Relaxed structures from a DFT study of Mg on Ga's site at the As core of the perfect 60° dislocation in GaAs (F-43m)

They can include metastable forms and reference structures, such as a clean host or a free molecule. Learned potentials proposed many of the starting structures, and made any amorphous part.

The defect in the dipole's cell (As288Ga287Mg), relaxed in r2SCAN:
576
Lattice="18.9511 -19.7375 -0.8986 22.6495 19.7375 0.508 0 0 16.0337" pbc="T T T"
As 24.826 -0.431 -0.225
As 23.018 -3.709 0.012
Ga 18.338 -2.877 -0.006
Ga 25.324 -2.869 0.015
Ga 23.187 -6.173 0.14
As 16.101 -3.754 0.085
As 20.628 -16.862 0.209
Ga 23.006 -16.028 0.204
As 23.191 -13.561 0.235
Ga 25.563 -12.775 0.25
As 25.612 -10.278 0.23
Ga 20.935 -9.455 0.221
As 20.879 -6.993 0.161
As 27.959 -6.914 0.207
Ga 16.274 -6.192 0.221
As 30.337 -3.432 0.19
Ga 16.117 -16.036 0.268
As 16.277 -13.582 0.327
Ga 18.583 -12.743 0.265
As 18.628 -10.287 0.266
Ga 27.958 -9.435 0.271
Ga 30.301 -5.99 0.273
Ga 14.074 -9.478 0.384
As 14.016 -7.057 0.387
Ga 11.646 -2.997 0.41
As 11.143 -0.624 0.369
As 11.788 -10.287 0.512
Ga 32.874 -2.738 0.495
Ga 9.479 -6.361 0.62
As 7.165 -7.046 0.725
As 9.475 -3.981 0.746
As 40.417 -0.436 0.664
As 33.499 -0.316 0.741
Ga 35.908 0.445 0.695
As 36.456 2.868 0.839
Ga 5.155 -2.867 0.876
Ga 1.187 0.441 1.047
Ga 32.139 3.973 1.009
Ga 34.447 7.046 0.961
As 5.657 -0.457 1.068
Ga 8.049 0.322 1.056
As 8.67 2.693 1.122
As 29.904 3.113 1.147
As 32.133 6.361 1.063
Ga 27.563 7.079 1.242
Ga 29.817 10.286 1.165
Mg 11.268 3.372 1.31
As 11.313 6.046 1.251
Ga 13.621 6.939 1.325
As 13.667 9.46 1.276
As 27.524 9.499 1.259
Ga 16.003 10.279 1.349
Ga 25.327 13.586 1.34
Ga 25.45 3.745 1.416
As 18.404 6.149 1.409
As 25.315 6.19 1.355
Ga 20.706 6.979 1.405
As 20.668 9.442 1.377
Ga 22.97 10.279 1.352
As 23.024 12.736 1.381
As 16.067 12.767 1.355
Ga 18.424 13.56 1.397
As 25.492 16.035 1.421
As 16.255 2.836 1.466
As 23.216 2.861 1.509
Ga 18.551 3.68 1.495
As 18.619 16.024 1.459
Ga 20.992 16.864 1.466
As 14.436 -0.537 1.552
Ga 16.667 0.39 1.668
Ga 23.623 0.422 1.736
As 21.367 -0.44 1.753
As 28.275 -0.356 1.775
As 19.52 -3.716 2.022
Ga 21.798 -2.881 1.985
As 26.605 -3.654 2.064
Ga 14.932 -2.91 2.067
Ga 28.951 -2.769 2.123
Ga 30.268 0.907 2.073
Ga 19.526 -16.024 2.223
Ga 22.044 -12.738 2.24
As 22.098 -10.27 2.228
Ga 24.431 -9.457 2.223
As 17.425 -7.014 2.225
As 24.393 -6.978 2.161
Ga 19.704 -6.171 2.156
Ga 26.719 -6.135 2.187
As 17.191 -16.884 2.26
As 19.711 -13.566 2.263
Ga 15.184 -12.728 2.345
As 29.113 -10.296 2.305
Ga 17.489 -9.46 2.275
As 31.477 -6.882 2.309
As 15.203 -10.294 2.374
Ga 12.874 -6.257 2.406
As 12.749 -3.847 2.392
Ga 10.643 -9.517 2.539
Ga 33.853 -6.121 2.455
As 34.013 -3.635 2.507
As 10.617 -7.12 2.597
Ga 36.447 -2.862 2.57
As 36.964 -0.431 2.689
Ga 39.344 0.42 2.678
Ga 6.077 -6.203 2.753
Ga 8.465 -3.082 2.791
Ga 32.57 0.732 2.789
As 6.162 -3.774 2.854
Ga 35.461 3.791 2.863
As 35.541 6.213 2.945
As 2.253 -0.417 3.049
As 33.171 3.088 2.983
As 9.05 -0.718 3.072
Ga 4.628 0.436 3.081
As 5.156 2.863 3.121
Ga 7.598 3.601 3.123
Ga 30.998 7.12 3.09
As 30.967 9.52 3.147
Ga 28.763 3.908 3.168
As 7.767 6.103 3.157
As 28.719 6.315 3.229
Ga 10.154 6.916 3.21
As 14.877 6.116 3.348
As 24.113 9.458 3.348
Ga 12.488 10.322 3.257
Ga 26.394 10.309 3.279
As 26.427 12.744 3.328
As 12.759 2.667 3.368
As 26.601 2.916 3.426
As 21.883 6.16 3.414
Ga 17.196 6.961 3.398
Ga 24.161 7.008 3.363
As 17.18 9.443 3.361
Ga 19.505 10.262 3.381
As 19.57 12.729 3.399
Ga 21.898 13.564 3.395
Ga 24.426 16.889 3.442
Ga 13.2 0.25 3.486
As 19.772 2.857 3.526
Ga 15.013 3.621 3.459
Ga 22.043 3.703 3.497
As 22.092 16.022 3.461
As 17.902 -0.445 3.719
Ga 20.162 0.411 3.716
Ga 27.046 0.499 3.727
As 24.826 -0.431 3.783
As 23.018 -3.709 4.02
Ga 18.337 -2.876 4.003
Ga 25.324 -2.869 4.024
Ga 23.187 -6.174 4.149
As 16.098 -3.752 4.089
As 20.623 -16.862 4.225
Ga 22.998 -16.026 4.225
As 23.191 -13.559 4.246
As 25.611 -10.278 4.239
Ga 20.934 -9.455 4.229
As 20.879 -6.993 4.169
As 27.958 -6.911 4.219
Ga 16.272 -6.191 4.227
As 30.337 -3.433 4.199
Ga 16.117 -16.035 4.277
As 16.277 -13.581 4.336
Ga 25.564 -12.774 4.251
Ga 18.583 -12.742 4.274
As 18.628 -10.286 4.274
Ga 27.954 -9.429 4.285
Ga 30.302 -5.991 4.282
Ga 14.073 -9.477 4.392
As 14.014 -7.055 4.394
Ga 11.645 -3.009 4.416
As 11.144 -0.639 4.377
As 11.788 -10.286 4.52
Ga 32.873 -2.738 4.504
Ga 9.477 -6.365 4.628
As 7.164 -7.047 4.734
As 40.416 -0.437 4.675
As 33.499 -0.317 4.75
Ga 35.908 0.445 4.704
As 9.472 -3.985 4.753
As 36.456 2.868 4.848
Ga 5.173 -2.852 4.882
Ga 32.138 3.973 5.017
Ga 34.446 7.046 4.97
As 5.713 -0.439 5.075
Ga 8.148 0.341 5.06
Ga 1.185 0.44 5.06
As 8.831 2.749 5.125
As 32.132 6.361 5.071
As 29.903 3.113 5.154
As 11.32 5.997 5.247
Ga 29.816 10.284 5.173
Ga 11.421 3.434 5.275
Ga 13.653 6.914 5.328
Ga 27.563 7.079 5.251
As 13.658 9.442 5.282
As 27.524 9.498 5.267
Ga 25.332 13.591 5.348
Ga 25.45 3.745 5.424
As 18.408 6.152 5.416
As 25.315 6.19 5.363
Ga 20.711 6.983 5.413
As 20.67 9.445 5.385
Ga 16 10.268 5.356
Ga 22.973 10.282 5.36
As 23.029 12.739 5.389
As 16.063 12.759 5.363
Ga 18.421 13.555 5.405
As 25.505 16.042 5.428
As 16.289 2.835 5.493
As 23.216 2.861 5.517
Ga 18.577 3.686 5.515
As 18.617 16.021 5.468
Ga 20.99 16.863 5.476
As 14.47 -0.554 5.585
Ga 16.695 0.389 5.685
Ga 23.624 0.422 5.744
As 21.369 -0.441 5.761
As 28.275 -0.356 5.783
As 19.521 -3.717 6.029
Ga 21.799 -2.882 5.993
As 26.605 -3.653 6.074
Ga 14.942 -2.933 6.085
Ga 28.95 -2.77 6.131
Ga 30.267 0.907 6.081
Ga 19.524 -16.023 6.235
Ga 22.044 -12.735 6.249
As 22.097 -10.269 6.237
Ga 24.43 -9.458 6.232
As 17.424 -7.013 6.232
As 24.393 -6.979 6.169
Ga 19.704 -6.171 6.164
Ga 26.718 -6.134 6.198
As 17.189 -16.884 6.271
As 19.711 -13.565 6.272
As 29.12 -10.322 6.301
Ga 17.488 -9.459 6.282
As 31.476 -6.889 6.317
Ga 15.183 -12.727 6.353
As 15.202 -10.293 6.382
Ga 12.874 -6.261 6.416
As 12.75 -3.85 6.401
Ga 10.642 -9.518 6.548
Ga 33.852 -6.125 6.463
As 34.011 -3.638 6.515
As 10.616 -7.12 6.606
Ga 36.446 -2.864 6.579
As 36.962 -0.432 6.697
Ga 39.343 0.42 6.688
Ga 6.077 -6.202 6.762
Ga 8.465 -3.086 6.798
Ga 32.569 0.732 6.797
As 6.162 -3.772 6.864
Ga 35.459 3.792 6.87
As 33.169 3.088 6.991
As 35.54 6.213 6.953
As 9.052 -0.721 7.095
As 2.269 -0.415 7.053
Ga 4.652 0.437 7.077
As 5.203 2.863 7.111
Ga 7.665 3.613 7.13
Ga 30.998 7.12 7.098
Ga 28.765 3.908 7.176
As 7.765 6.107 7.166
As 28.72 6.315 7.237
Ga 10.15 6.879 7.234
As 30.967 9.52 7.155
As 12.68 2.707 7.344
Ga 12.489 10.313 7.266
Ga 26.395 10.309 7.287
As 26.428 12.745 7.337
As 26.603 2.916 7.434
Ga 15.002 3.632 7.441
As 14.882 6.12 7.363
As 21.886 6.161 7.423
Ga 17.207 6.962 7.407
Ga 24.163 7.009 7.372
As 17.179 9.442 7.37
As 24.114 9.459 7.357
Ga 19.506 10.262 7.389
As 19.571 12.729 7.407
Ga 21.899 13.565 7.402
Ga 24.433 16.891 7.447
Ga 13.159 0.243 7.452
As 19.784 2.856 7.541
Ga 22.053 3.705 7.509
As 22.097 16.023 7.469
As 17.912 -0.447 7.736
Ga 20.171 0.409 7.728
Ga 27.047 0.5 7.735
As 24.827 -0.431 7.79
As 23.019 -3.709 8.027
Ga 18.343 -2.88 8.013
Ga 25.324 -2.867 8.032
As 16.105 -3.758 8.105
As 20.641 -16.861 8.226
Ga 23.027 -16.029 8.22
As 25.612 -10.28 8.247
Ga 20.933 -9.453 8.237
As 20.879 -6.992 8.177
As 27.96 -6.923 8.223
Ga 16.275 -6.197 8.238
Ga 23.187 -6.174 8.156
As 30.336 -3.436 8.207
Ga 16.111 -16.035 8.284
As 16.275 -13.581 8.344
As 23.194 -13.561 8.252
Ga 25.564 -12.774 8.268
Ga 18.582 -12.741 8.281
As 18.627 -10.286 8.281
Ga 27.96 -9.447 8.288
Ga 30.3 -5.996 8.29
Ga 14.073 -9.478 8.401
As 14.015 -7.057 8.404
Ga 11.649 -3.015 8.426
As 11.14 -0.644 8.397
As 11.788 -10.287 8.529
Ga 32.872 -2.741 8.512
Ga 9.478 -6.364 8.637
As 7.164 -7.046 8.742
As 40.422 -0.437 8.68
Ga 35.905 0.444 8.712
As 9.472 -3.982 8.763
As 33.496 -0.318 8.758
Ga 5.173 -2.851 8.893
As 36.452 2.868 8.856
Ga 32.138 3.973 9.026
Ga 34.446 7.046 8.978
As 5.709 -0.437 9.086
Ga 8.141 0.335 9.081
Ga 1.195 0.441 9.062
As 32.132 6.361 9.079
As 8.824 2.746 9.154
As 29.903 3.113 9.163
Ga 29.817 10.285 9.181
Ga 11.368 3.45 9.294
As 11.317 6.001 9.271
Ga 13.655 6.915 9.347
Ga 27.564 7.079 9.259
As 13.657 9.44 9.293
As 27.525 9.499 9.276
Ga 25.455 3.745 9.433
As 18.408 6.151 9.427
As 25.317 6.19 9.372
Ga 20.712 6.981 9.422
As 20.67 9.444 9.394
Ga 16 10.267 9.367
Ga 22.973 10.282 9.369
As 23.028 12.739 9.398
As 16.063 12.758 9.372
Ga 18.421 13.555 9.414
Ga 25.332 13.591 9.357
As 25.505 16.043 9.437
As 16.265 2.833 9.488
As 23.224 2.861 9.526
Ga 18.565 3.684 9.514
As 18.619 16.02 9.476
Ga 20.993 16.863 9.482
As 14.455 -0.543 9.57
Ga 16.685 0.386 9.69
As 21.375 -0.442 9.771
As 28.276 -0.356 9.791
Ga 23.629 0.422 9.753
As 19.526 -3.719 10.039
Ga 21.803 -2.883 10.002
As 26.605 -3.654 10.079
Ga 14.937 -2.927 10.088
Ga 28.95 -2.77 10.139
Ga 30.267 0.907 10.091
Ga 19.524 -16.023 10.231
As 22.097 -10.269 10.243
Ga 24.43 -9.458 10.241
As 17.428 -7.019 10.241
As 24.393 -6.979 10.176
Ga 19.706 -6.173 10.173
Ga 26.719 -6.135 10.201
As 17.189 -16.884 10.273
As 19.711 -13.565 10.277
Ga 22.044 -12.735 10.255
As 29.12 -10.322 10.314
Ga 17.49 -9.464 10.291
As 31.476 -6.889 10.325
Ga 15.183 -12.728 10.362
As 15.203 -10.294 10.391
Ga 12.876 -6.262 10.426
As 12.751 -3.851 10.413
Ga 33.852 -6.125 10.471
As 34.011 -3.638 10.523
Ga 10.643 -9.517 10.556
As 10.617 -7.12 10.614
Ga 36.446 -2.864 10.585
As 36.963 -0.432 10.703
Ga 39.343 0.42 10.691
Ga 6.076 -6.202 10.77
Ga 8.464 -3.087 10.809
Ga 32.569 0.732 10.806
As 6.161 -3.773 10.873
Ga 35.459 3.792 10.88
As 33.169 3.088 11
As 35.54 6.213 10.962
As 9.045 -0.721 11.116
As 2.267 -0.415 11.061
Ga 4.648 0.438 11.09
As 5.201 2.864 11.123
Ga 30.999 7.12 11.107
Ga 7.662 3.613 11.164
Ga 28.765 3.908 11.186
As 7.765 6.108 11.181
As 28.72 6.315 11.246
As 30.967 9.52 11.164
As 12.675 2.704 11.321
Ga 10.149 6.88 11.265
Ga 12.488 10.313 11.278
Ga 26.395 10.309 11.296
As 26.428 12.744 11.345
As 26.604 2.916 11.444
Ga 14.997 3.63 11.448
As 14.88 6.119 11.378
As 21.885 6.16 11.432
Ga 17.205 6.961 11.419
Ga 24.163 7.009 11.38
As 17.179 9.441 11.381
As 24.114 9.458 11.365
Ga 19.506 10.262 11.398
As 19.571 12.729 11.416
Ga 21.899 13.564 11.411
Ga 13.158 0.238 11.453
As 19.783 2.855 11.539
Ga 22.051 3.704 11.512
As 22.096 16.023 11.477
Ga 24.431 16.891 11.456
As 17.91 -0.449 11.739
Ga 20.169 0.408 11.732
Ga 27.048 0.499 11.744
As 24.828 -0.432 11.8
As 23.02 -3.71 12.037
Ga 18.343 -2.881 12.019
Ga 25.326 -2.87 12.041
As 16.107 -3.764 12.105
As 20.622 -16.861 12.227
Ga 22.996 -16.025 12.217
Ga 20.934 -9.455 12.247
As 20.88 -6.994 12.186
As 27.958 -6.912 12.228
Ga 16.276 -6.2 12.243
Ga 23.188 -6.174 12.165
As 30.337 -3.433 12.214
Ga 16.117 -16.036 12.291
As 23.19 -13.559 12.258
Ga 25.564 -12.772 12.284
Ga 18.583 -12.743 12.289
As 18.628 -10.287 12.291
As 25.611 -10.277 12.255
Ga 27.955 -9.431 12.294
Ga 30.301 -5.991 12.297
As 16.277 -13.582 12.352
Ga 14.073 -9.479 12.41
As 14.016 -7.057 12.413
Ga 11.649 -3.014 12.439
As 11.14 -0.642 12.408
As 11.788 -10.287 12.538
Ga 32.873 -2.739 12.52
Ga 9.478 -6.364 12.645
As 40.415 -0.437 12.687
Ga 35.908 0.445 12.719
As 7.164 -7.047 12.75
As 9.472 -3.984 12.772
As 33.499 -0.317 12.766
Ga 5.171 -2.852 12.903
As 36.456 2.868 12.864
Ga 32.139 3.973 13.035
Ga 34.446 7.046 12.987
As 5.707 -0.439 13.096
Ga 8.136 0.344 13.101
Ga 1.184 0.44 13.066
As 32.133 6.361 13.088
As 8.825 2.748 13.178
As 29.904 3.113 13.173
Ga 29.816 10.285 13.19
Ga 11.416 3.432 13.317
As 11.317 5.996 13.292
Ga 27.564 7.079 13.268
As 13.657 9.442 13.303
As 27.524 9.498 13.284
Ga 25.451 3.744 13.442
As 18.407 6.151 13.437
As 25.316 6.19 13.381
Ga 13.65 6.915 13.363
Ga 20.71 6.982 13.431
As 20.67 9.444 13.403
Ga 15.999 10.268 13.377
Ga 22.973 10.282 13.377
As 23.028 12.739 13.406
As 16.062 12.759 13.38
Ga 18.421 13.555 13.422
Ga 25.331 13.591 13.365
As 25.503 16.042 13.446
As 16.282 2.834 13.485
As 23.217 2.861 13.534
Ga 18.572 3.683 13.514
As 18.617 16.021 13.484
Ga 20.99 16.863 13.489
As 14.464 -0.565 13.564
Ga 16.683 0.387 13.693
As 21.369 -0.441 13.779
As 28.276 -0.356 13.801
Ga 23.625 0.421 13.761
As 19.523 -3.717 14.048
Ga 21.8 -2.882 14.01
As 26.606 -3.654 14.089
Ga 14.943 -2.937 14.089
Ga 28.951 -2.77 14.148
Ga 30.268 0.907 14.099
Ga 19.526 -16.024 14.244
Ga 24.431 -9.457 14.25
As 24.393 -6.978 14.186
Ga 19.705 -6.172 14.182
Ga 26.72 -6.135 14.211
As 17.191 -16.884 14.284
As 19.711 -13.566 14.287
Ga 22.044 -12.738 14.264
As 22.098 -10.27 14.253
As 29.114 -10.3 14.31
Ga 17.49 -9.461 14.3
As 17.426 -7.015 14.251
As 31.477 -6.882 14.332
Ga 15.184 -12.729 14.37
As 15.203 -10.295 14.4
Ga 12.875 -6.26 14.434
As 12.752 -3.85 14.423
Ga 33.853 -6.121 14.479
As 34.013 -3.635 14.531
Ga 10.643 -9.517 14.564
As 10.617 -7.12 14.623
Ga 36.447 -2.862 14.594
As 36.964 -0.431 14.713
Ga 39.344 0.42 14.701
Ga 6.075 -6.204 14.778
Ga 8.462 -3.087 14.817
Ga 32.57 0.732 14.814
As 6.159 -3.776 14.882
Ga 35.461 3.791 14.887
As 33.171 3.088 15.008
As 35.541 6.213 14.97
As 9.034 -0.725 15.129
As 2.252 -0.417 15.066
Ga 4.626 0.437 15.088
As 5.154 2.864 15.113
Ga 30.998 7.12 15.115
Ga 7.592 3.603 15.161
Ga 28.764 3.908 15.194
As 7.767 6.104 15.188
As 30.967 9.52 15.172
As 12.716 2.688 15.32
As 28.719 6.315 15.255
Ga 10.156 6.911 15.286
Ga 12.487 10.322 15.286
Ga 26.394 10.308 15.304
Ga 13.155 0.26 15.415
Ga 14.986 3.619 15.427
As 14.874 6.117 15.39
As 21.883 6.16 15.44
Ga 17.195 6.96 15.427
Ga 24.161 7.008 15.388
As 17.179 9.442 15.389
As 24.113 9.457 15.374
Ga 19.505 10.261 15.406
As 19.57 12.729 15.424
As 26.426 12.743 15.354
Ga 21.897 13.564 15.419
As 26.602 2.916 15.452
Ga 22.044 3.703 15.523
As 22.092 16.022 15.485
Ga 24.426 16.889 15.462
As 19.773 2.857 15.551
As 17.901 -0.445 15.749
Ga 20.162 0.41 15.741
Ga 27.046 0.499 15.753
